Relaxed structures: P63/mmc AuSn(10-10) on I4/mcm Ta2B(001)

4 cells of AuSn(10-10) on 3 of Ta2B(001), with [0001] along [010]; the film is strained by +3.3% and −0.2% in the plane and −2.0% along its normal. The learned potential PET-MAD placed the film on the substrate, for up to three pairs of terminations. DFT then relaxed up to 6 Å on each side of the interface, with the rest of the substrate held and the rest of the film rigid, and the same atoms of each slab alone.

The interface (32 Au, 30 B, 32 Sn and 60 Ta atoms), relaxed in r2SCAN+rVV10:
154
Lattice="5.7682 0 0 0 17.3046 0 0 0 38.4" pbc="T T F"
B 0.002 0.001 6.586
B 2.888 2.881 6.583
B 0.002 5.77 6.586
B 2.888 8.65 6.583
B 0.002 11.538 6.586
B 2.888 14.418 6.583
Ta 1.908 0.979 7.22
Ta 4.792 1.908 7.22
Ta 0.984 3.866 7.216
Ta 3.866 4.789 7.216
Ta 1.908 6.747 7.22
Ta 4.792 7.676 7.22
Ta 0.984 9.634 7.216
Ta 3.866 10.557 7.216
Ta 1.908 12.515 7.22
Ta 4.792 13.445 7.22
Ta 0.984 15.402 7.216
Ta 3.866 16.325 7.216
B 0.002 -0.002 8.414
B 2.887 2.885 8.414
B 0.002 5.767 8.414
B 2.887 8.653 8.414
B 0.002 11.535 8.414
B 2.887 14.421 8.414
Ta 3.855 0.969 9.659
Ta 0.97 1.915 9.659
Ta 4.799 3.854 9.659
Ta 1.915 4.799 9.659
Ta 3.855 6.737 9.659
Ta 0.97 7.684 9.659
Ta 4.799 9.623 9.659
Ta 1.915 10.568 9.659
Ta 3.855 12.505 9.659
Ta 0.97 13.452 9.659
Ta 4.799 15.391 9.659
Ta 1.915 16.336 9.659
B 0.002 -0.001 10.911
B 2.885 2.883 10.909
B 0.002 5.767 10.911
B 2.885 8.651 10.909
B 0.002 11.536 10.911
B 2.885 14.42 10.909
Ta 1.927 0.955 12.079
Ta 4.817 1.934 12.08
Ta 0.953 3.839 12.083
Ta 3.834 4.817 12.082
Ta 1.937 6.727 12.082
Ta 4.812 7.704 12.086
Ta 0.959 9.6 12.083
Ta 3.836 10.577 12.079
Ta 1.932 12.485 12.07
Ta 4.818 13.468 12.07
Ta 0.948 15.378 12.075
Ta 3.838 16.357 12.074
B 2.888 2.898 13.29
B 0.001 5.767 13.262
B -0.001 11.541 13.273
B 2.877 14.413 13.265
B 5.765 0.003 13.358
B 2.884 8.648 13.375
Ta 3.835 0.975 14.487
Ta 0.966 1.943 14.485
Ta 4.805 3.86 14.518
Ta 1.917 4.812 14.51
Ta 3.855 6.715 14.503
Ta 0.954 7.671 14.514
Ta 4.824 9.621 14.487
Ta 1.92 10.59 14.486
Ta 3.848 12.5 14.483
Ta 0.963 13.455 14.493
Ta 4.796 15.364 14.473
Ta 1.93 16.335 14.476
B 5.762 0 15.625
B 2.889 8.661 15.647
B 2.892 2.876 15.767
B 0.005 11.546 15.753
B 2.869 14.418 15.753
B 5.765 5.779 15.871
Ta 1.861 0.939 16.889
Ta 4.791 1.877 16.933
Ta 0.993 3.841 16.926
Ta 4.736 7.72 16.919
Ta 1.013 9.608 16.898
Ta 3.865 10.568 16.887
Ta 4.748 13.434 16.922
Ta 0.957 15.429 16.887
Ta 3.894 16.337 16.882
Ta 3.833 4.779 16.957
Ta 1.921 6.813 16.992
Ta 1.88 12.554 16.953
Au 5.743 17.253 18.875
Au 2.976 8.962 18.984
Au 5.006 3.469 19.189
Sn 0.402 11.288 19.235
Au 0.478 14.052 19.225
Sn 2.403 2.644 19.312
Sn 3.208 14.537 19.289
Au 0.341 8.154 19.352
Au 3.32 11.781 19.392
Au 2.819 17.255 19.359
Sn 1.171 5.439 19.522
Sn 3.885 6.401 19.561
Sn 5.213 1.539 21.207
Sn 4.716 9.825 21.199
Sn 5.309 15.512 21.296
Au 5.115 4.959 21.579
Sn 1.955 8.214 21.957
Sn 2.312 12.525 22.076
Sn 2.398 16.996 22.147
Sn 2.362 3.92 22.161
Au 0.823 10.429 23.406
Au 0.929 1.799 23.536
Au 0.965 14.68 23.522
Au 3.775 14.741 23.489
Au 3.758 1.752 23.57
Au 0.866 6.11 23.579
Au 3.679 6.22 23.557
Au 3.665 10.447 23.623
Sn 5.196 3.939 24.713
Sn 5.196 8.265 24.713
Sn 5.196 12.591 24.713
Sn 5.196 16.917 24.713
Sn 2.313 1.774 25.983
Sn 2.313 6.1 25.983
Sn 2.313 10.426 25.983
Sn 2.313 14.752 25.983
Au 0.873 3.938 27.187
Au 3.759 3.938 27.187
Au 0.873 8.265 27.187
Au 3.759 8.264 27.187
Au 0.873 12.591 27.187
Au 3.759 12.591 27.187
Au 0.873 16.917 27.187
Au 3.759 16.917 27.187
Sn 5.199 1.776 28.303
Sn 5.199 6.102 28.303
Sn 5.199 10.428 28.303
Sn 5.199 14.755 28.303
Sn 2.327 4.039 29.699
Sn 2.327 8.365 29.699
Sn 2.327 12.691 29.699
Sn 2.327 17.017 29.699
Au 0.884 1.881 30.743
Au 0.884 6.207 30.743
Au 0.884 10.534 30.743
Au 0.884 14.86 30.743
Au 3.75 1.881 30.762
Au 3.75 6.207 30.762
Au 3.75 10.534 30.762
Au 3.75 14.86 30.762
Sn 5.204 4.044 31.869
Sn 5.204 8.37 31.869
Sn 5.204 12.696 31.869
Sn 5.204 17.022 31.869

The strained slab of P63/mmc AuSn(10-10) alone (32 Au and 32 Sn atoms), relaxed in r2SCAN+rVV10:
64
Lattice="5.7682 0 0 0 17.3046 0 0 0 26.88" pbc="T T F"
Sn 2.353 1.831 6.882
Sn 2.355 6.157 6.882
Sn 2.355 10.483 6.882
Sn 2.353 14.809 6.881
Au 0.903 3.993 8.035
Au 3.802 3.993 8.034
Au 0.902 8.319 8.034
Au 3.802 8.32 8.03
Au 0.903 12.645 8.035
Au 3.802 12.646 8.034
Au 0.903 16.971 8.035
Au 3.802 16.972 8.033
Sn 5.236 1.828 9.076
Sn 5.235 6.155 9.076
Sn 5.235 10.48 9.075
Sn 5.236 14.807 9.076
Sn 2.348 8.298 10.448
Sn 2.348 16.95 10.45
Sn 2.347 3.971 10.451
Sn 2.347 12.624 10.45
Au 0.891 1.808 11.611
Au 3.806 1.808 11.607
Au 0.891 6.135 11.611
Au 3.806 6.135 11.607
Au 0.891 10.461 11.611
Au 3.806 10.461 11.607
Au 0.891 14.787 11.611
Au 3.806 14.787 11.607
Sn 5.232 3.97 12.796
Sn 5.232 8.296 12.796
Sn 5.232 12.623 12.796
Sn 5.232 16.949 12.796
Sn 2.348 1.805 14.066
Sn 2.348 6.131 14.066
Sn 2.348 10.457 14.066
Sn 2.348 14.784 14.066
Au 0.908 3.97 15.27
Au 3.794 3.97 15.27
Au 0.908 8.296 15.27
Au 3.794 8.296 15.27
Au 0.908 12.622 15.27
Au 3.794 12.622 15.27
Au 0.908 16.948 15.27
Au 3.794 16.948 15.27
Sn 5.234 1.808 16.386
Sn 5.234 6.134 16.386
Sn 5.234 10.46 16.386
Sn 5.234 14.786 16.386
Sn 2.362 4.07 17.781
Sn 2.362 8.396 17.781
Sn 2.362 12.722 17.781
Sn 2.362 17.049 17.781
Au 0.919 1.913 18.826
Au 3.785 1.913 18.845
Au 0.919 6.239 18.826
Au 3.785 6.239 18.845
Au 0.919 10.565 18.826
Au 3.785 10.565 18.845
Au 0.919 14.891 18.826
Au 3.785 14.891 18.845
Sn 5.24 4.075 19.951
Sn 5.24 8.401 19.951
Sn 5.24 12.728 19.951
Sn 5.24 17.054 19.951

The interface (32 Au, 30 B, 32 Sn and 60 Ta atoms), relaxed in r2SCAN+rVV10:
154
Lattice="5.7682 0 0 0 17.3046 0 0 0 38.4" pbc="T T F"
B 2.886 2.882 6.562
B 2.886 8.65 6.562
B 2.886 14.418 6.562
Ta 1.904 0.962 7.198
Ta 4.807 1.903 7.196
Ta 0.965 3.869 7.198
Ta 3.872 4.804 7.194
Ta 1.904 6.731 7.198
Ta 4.807 7.671 7.196
Ta 0.965 9.637 7.198
Ta 3.872 10.572 7.194
Ta 1.904 12.499 7.198
Ta 4.807 13.44 7.196
Ta 0.965 15.405 7.198
Ta 3.872 16.34 7.194
B 2.889 2.885 8.344
B 2.889 8.653 8.344
B 2.889 14.421 8.344
B 0.002 -0.001 8.452
B 0.002 5.767 8.452
B 0.002 11.536 8.452
Ta 3.853 0.982 9.612
Ta 0.986 1.918 9.613
Ta 4.785 3.852 9.613
Ta 1.918 4.785 9.613
Ta 3.853 6.751 9.612
Ta 0.986 7.686 9.613
Ta 4.785 9.62 9.613
Ta 1.918 10.553 9.613
Ta 3.853 12.519 9.612
Ta 0.986 13.454 9.613
Ta 4.785 15.389 9.613
Ta 1.918 16.321 9.613
B 0.002 -0.001 10.8
B 0.002 5.767 10.8
B 0.002 11.536 10.8
B 2.885 2.883 10.909
B 2.885 8.651 10.909
B 2.885 14.419 10.909
Ta 1.922 0.962 12.054
Ta 4.806 1.922 12.054
Ta 0.962 3.846 12.054
Ta 3.846 4.806 12.054
Ta 1.922 6.731 12.054
Ta 4.806 7.69 12.054
Ta 0.962 9.615 12.054
Ta 3.846 10.574 12.054
Ta 1.922 12.499 12.054
Ta 4.806 13.458 12.054
Ta 0.962 15.383 12.054
Ta 3.846 16.342 12.054
B 2.884 2.88 13.167
B 2.884 8.652 13.152
B 2.885 14.42 13.165
B 0.001 5.775 13.429
B 0.002 11.534 13.443
B 0.002 17.303 13.443
Ta 3.817 0.991 14.484
Ta 0.998 1.952 14.487
Ta 4.778 3.812 14.456
Ta 1.96 4.782 14.453
Ta 3.817 6.765 14.466
Ta 0.996 7.725 14.474
Ta 4.772 9.571 14.466
Ta 1.961 10.533 14.471
Ta 3.812 12.524 14.471
Ta 0.999 13.488 14.478
Ta 4.777 15.344 14.477
Ta 1.956 16.308 14.5
B 0.003 5.784 15.496
B 0.008 11.53 15.494
B 0.007 0.007 15.553
B 2.865 2.897 15.803
B 2.873 8.634 15.81
B 2.882 14.408 15.837
Ta 3.853 4.846 16.817
Ta 4.795 1.954 16.925
Ta 0.933 3.909 16.854
Ta 1.848 6.735 16.94
Ta 4.824 7.668 16.923
Ta 0.949 9.681 16.924
Ta 3.87 10.581 16.874
Ta 1.882 12.459 16.936
Ta 4.827 13.367 16.901
Ta 0.935 15.379 16.93
Ta 3.866 16.36 16.869
Ta 1.904 1.006 16.989
B 2.902 2.953 17.628
B 2.896 8.677 17.625
B 2.921 14.379 17.639
Au 5.598 5.654 18.917
Au 5.567 11.401 18.934
Sn 5.629 0.136 19
Au 4.635 14.85 19.273
Au 2.301 16.48 19.274
Au 0.44 2.759 19.413
Sn 2.425 4.805 19.353
Au 2.629 10.988 19.424
Au 3.381 7.415 19.462
Sn 0.677 8.34 19.454
Au 3.256 1.87 19.649
Sn 1.423 13.733 19.559
Sn 4.587 4.122 21.209
Sn 4.207 9.355 21.201
Sn 4.303 12.885 21.152
Sn 4.122 17.024 21.357
Sn 1.615 2.334 22.09
Sn 1.428 11.054 22.143
Sn 1.627 6.789 22.158
Sn 1.481 15.339 22.232
Au 0.085 0.245 23.47
Au 2.925 4.516 23.46
Au 0.079 8.869 23.48
Au 2.923 13.214 23.548
Au 0.11 4.616 23.602
Au 2.925 8.9 23.641
Au 0.077 13.178 23.552
Au 2.905 0.271 23.722
Sn 4.387 2.394 24.755
Sn 4.387 6.72 24.755
Sn 4.387 11.046 24.755
Sn 4.387 15.373 24.755
Sn 1.504 0.229 26.025
Sn 1.504 4.555 26.025
Sn 1.504 8.881 26.025
Sn 1.504 13.207 26.025
Au 0.064 2.394 27.229
Au 2.949 2.393 27.229
Au 0.064 6.72 27.229
Au 2.949 6.72 27.229
Au 0.064 11.046 27.229
Au 2.949 11.046 27.229
Au 0.064 15.372 27.229
Au 2.949 15.372 27.229
Sn 4.389 0.231 28.345
Sn 4.389 4.557 28.345
Sn 4.389 8.883 28.345
Sn 4.389 13.21 28.345
Sn 1.517 2.494 29.74
Sn 1.517 6.82 29.74
Sn 1.517 11.146 29.74
Sn 1.517 15.472 29.74
Au 0.074 0.336 30.785
Au 2.94 0.336 30.804
Au 0.074 4.663 30.785
Au 2.94 4.663 30.804
Au 0.074 8.989 30.785
Au 2.94 8.989 30.804
Au 0.074 13.315 30.785
Au 2.94 13.315 30.804
Sn 4.395 2.499 31.91
Sn 4.395 6.825 31.91
Sn 4.395 11.151 31.91
Sn 4.395 15.478 31.91

The interface (32 Au, 30 B, 32 Sn and 60 Ta atoms), relaxed in r2SCAN+rVV10:
154
Lattice="5.7682 0 0 0 17.3046 0 0 0 38.4" pbc="T T F"
Ta 3.847 0.958 6.811
Ta 0.962 1.921 6.81
Ta 4.809 3.846 6.813
Ta 1.923 4.812 6.81
Ta 3.847 6.726 6.811
Ta 0.962 7.689 6.81
Ta 4.809 9.614 6.813
Ta 1.923 10.58 6.81
Ta 3.847 12.494 6.811
Ta 0.962 13.457 6.81
Ta 4.809 15.383 6.813
Ta 1.923 16.348 6.81
B 2.885 2.882 7.948
B 2.885 8.65 7.948
B 2.885 14.419 7.948
B 0.003 -0.001 7.951
B 0.003 5.767 7.951
B 0.003 11.535 7.951
Ta 1.903 0.982 9.185
Ta 4.787 1.903 9.185
Ta 0.983 3.865 9.185
Ta 3.867 4.787 9.185
Ta 1.903 6.75 9.185
Ta 4.787 7.672 9.185
Ta 0.983 9.633 9.185
Ta 3.867 10.556 9.185
Ta 1.903 12.518 9.185
Ta 4.787 13.44 9.185
Ta 0.983 15.401 9.185
Ta 3.867 16.324 9.185
B 0.001 -0.002 10.419
B 2.885 2.883 10.42
B 0.001 5.767 10.419
B 2.885 8.651 10.42
B 0.001 11.535 10.419
B 2.885 14.419 10.42
Ta 3.846 0.962 11.623
Ta 0.962 1.922 11.623
Ta 4.806 3.846 11.623
Ta 1.922 4.806 11.623
Ta 3.846 6.731 11.623
Ta 0.962 7.69 11.623
Ta 4.806 9.615 11.623
Ta 1.922 10.574 11.623
Ta 3.846 12.499 11.623
Ta 0.962 13.458 11.623
Ta 4.806 15.383 11.623
Ta 1.922 16.342 11.623
B 0.004 0.002 12.823
B 2.886 2.884 12.815
B 5.767 5.768 12.838
B 2.881 8.653 12.822
B 5.767 11.535 12.817
B 2.886 14.42 12.836
Ta 1.927 0.964 14.05
Ta 4.802 1.919 14.042
Ta 3.836 4.801 14.049
Ta 3.849 10.57 14.042
Ta 4.816 13.452 14.047
Ta 3.853 16.343 14.047
Ta 0.966 3.846 14.053
Ta 1.917 6.736 14.056
Ta 4.798 7.689 14.051
Ta 0.958 9.614 14.05
Ta 1.917 12.498 14.052
Ta 0.967 15.387 14.054
B 2.882 2.874 15.335
B 5.767 5.773 15.31
B 2.875 8.645 15.318
B 0.001 11.527 15.334
B 2.887 14.425 15.304
B 0.009 17.299 15.313
Ta 4.821 3.831 16.449
Ta 3.829 12.486 16.449
Ta 3.88 0.965 16.498
Ta 0.969 1.91 16.487
Ta 1.952 4.84 16.462
Ta 3.878 6.741 16.509
Ta 0.942 7.695 16.5
Ta 4.777 9.617 16.489
Ta 1.913 10.564 16.486
Ta 0.936 13.491 16.465
Ta 4.782 15.393 16.497
Ta 1.95 16.354 16.484
B 2.895 2.898 17.223
B 0.021 5.745 17.238
B 2.861 8.634 17.195
B 5.753 11.553 17.222
B 2.866 14.408 17.229
B 0.029 17.283 17.193
Au 0.769 3.757 18.79
Au 2.099 12.395 18.804
Au 2.45 1.363 18.911
Au 2.382 7.004 18.914
Au 0.416 10.019 18.901
Au 0.564 15.611 18.878
Sn 4.792 13.313 19.042
Sn 3.794 4.611 19.051
Au 5.264 7.235 19.075
Au 3.445 15.957 19.052
Sn 5.231 1.386 19.209
Sn 3.413 10.025 19.198
Sn 1.306 5.242 20.965
Sn 1.331 8.592 21.008
Sn 1.47 13.857 20.973
Sn 1.477 17.212 21
Sn 4.309 6.998 21.871
Sn 4.225 15.655 21.869
Sn 4.196 2.689 21.995
Sn 4.333 11.335 22.015
Au 5.648 0.501 23.242
Au 2.863 4.869 23.234
Au 5.663 13.529 23.224
Au 2.812 0.542 23.344
Au 5.692 4.797 23.341
Au 2.887 9.161 23.264
Au 5.721 9.186 23.34
Au 2.838 13.451 23.354
Sn 1.38 2.673 24.483
Sn 1.38 6.999 24.483
Sn 1.38 11.325 24.483
Sn 1.38 15.651 24.483
Sn 4.265 0.508 25.753
Sn 4.265 4.834 25.753
Sn 4.265 9.16 25.753
Sn 4.265 13.486 25.753
Au 2.825 2.672 26.957
Au 5.711 2.672 26.957
Au 2.825 6.999 26.957
Au 5.711 6.998 26.957
Au 2.825 11.325 26.957
Au 5.711 11.325 26.957
Au 2.825 15.651 26.957
Au 5.711 15.651 26.957
Sn 1.383 0.51 28.073
Sn 1.383 4.836 28.073
Sn 1.383 9.162 28.073
Sn 1.383 13.489 28.073
Sn 4.279 2.772 29.469
Sn 4.279 7.099 29.469
Sn 4.279 11.425 29.469
Sn 4.279 15.751 29.469
Au 2.836 0.615 30.513
Au 5.702 0.615 30.532
Au 2.836 4.941 30.513
Au 5.702 4.941 30.532
Au 2.836 9.268 30.513
Au 5.702 9.268 30.532
Au 2.836 13.594 30.513
Au 5.702 13.594 30.532
Sn 1.388 2.778 31.639
Sn 1.388 7.104 31.639
Sn 1.388 11.43 31.639
Sn 1.388 15.756 31.639
